Relaxed point defects in Ba2GeTe4 (P21/m)

Each is one defect in a periodic cell, named by the atoms that it adds and removes. Nearby atoms may have rearranged, and its site needn't be the most stable one. Unless it was free, the lattice is the bulk crystal's, which may come from another functional.

One Te vacancy (Ba24Ge12Te47), relaxed in r2SCAN+rVV10:
83
Lattice="0 15.2486 0 -10.667 -7.6243 9.045 22.9695 30.4973 0.0062" pbc="T T T"
Ba 1.622 9.568 0.484
Ba 1.579 17.201 0.52
Ba 9.193 17.498 0.45
Ba 9.281 24.679 0.52
Ba 16.902 24.883 0.527
Ba 16.926 32.419 0.549
Te 18.043 28.471 0.626
Te 2.62 5.562 0.726
Te 2.821 13.168 0.685
Te 10.398 21.031 0.704
Te 10.412 28.255 0.717
Te 18.113 35.994 0.798
Ge 5.39 9.5 1.822
Ge 13.03 32.382 1.77
Ge 20.756 39.961 1.804
Ge 5.418 17.123 1.857
Ge 13.076 24.75 1.867
Ge 20.687 32.317 1.874
Te -0.795 11.565 2.198
Te 6.887 11.52 2.307
Te 14.504 34.414 2.293
Te -0.828 3.851 2.442
Te -0.695 15.132 2.444
Te 7.065 15.216 2.365
Te 6.946 22.798 2.446
Te 14.68 22.818 2.431
Te 14.525 26.802 2.398
Te 14.593 30.436 2.391
Te -0.601 7.587 2.49
Te 6.795 19.2 2.46
Te 11.027 17.121 3.413
Te 3.382 9.492 3.473
Te 3.403 16.985 3.471
Te 11.06 24.75 3.502
Te 18.782 40.021 3.503
Te 18.72 32.072 3.554
Ba -3.441 13.246 3.721
Ba 4.385 13.452 3.933
Ba 4.244 21.125 3.926
Ba 11.979 21.077 3.856
Ba 11.942 28.686 3.899
Ba -3.267 5.861 3.963
Ba 0.249 9.986 5.149
Ba 8 17.228 5.149
Ba 7.945 24.887 5.148
Ba 15.589 32.51 5.116
Ba 0.347 17.1 5.178
Ba 15.673 24.878 5.154
Te 8.892 20.877 5.524
Te -6.415 -1.899 5.59
Te -6.383 5.604 5.555
Te 1.279 13.474 5.55
Te 1.24 20.651 5.581
Te 8.911 28.45 5.638
Te 5.291 18.972 6.591
Te 12.985 26.605 6.616
Te 12.956 34.26 6.638
Te -2.354 3.63 6.654
Te -2.113 7.736 6.723
Te -2.275 11.885 6.651
Te 5.418 22.982 6.696
Te 13.157 22.984 6.678
Te 5.305 26.622 6.703
Te 13.062 30.603 6.685
Te 5.514 15.343 6.752
Ge 6.871 20.918 7.136
Ge -8.444 -1.93 7.204
Ge -0.743 5.591 7.235
Ge -8.383 5.67 7.207
Ge -0.806 14.087 7.186
Ge 6.927 28.527 7.309
Te -5.698 1.606 8.312
Te 1.811 9.316 8.296
Te -5.702 9.503 8.347
Te 9.527 32.121 8.343
Te 1.952 17.045 8.363
Te 9.579 24.661 8.361
Ba -4.532 5.811 8.522
Ba 3.008 13.463 8.519
Ba 3.045 20.972 8.538
Ba 10.707 21.122 8.472
Ba -4.742 13.323 8.629
Ba 10.768 28.603 8.608
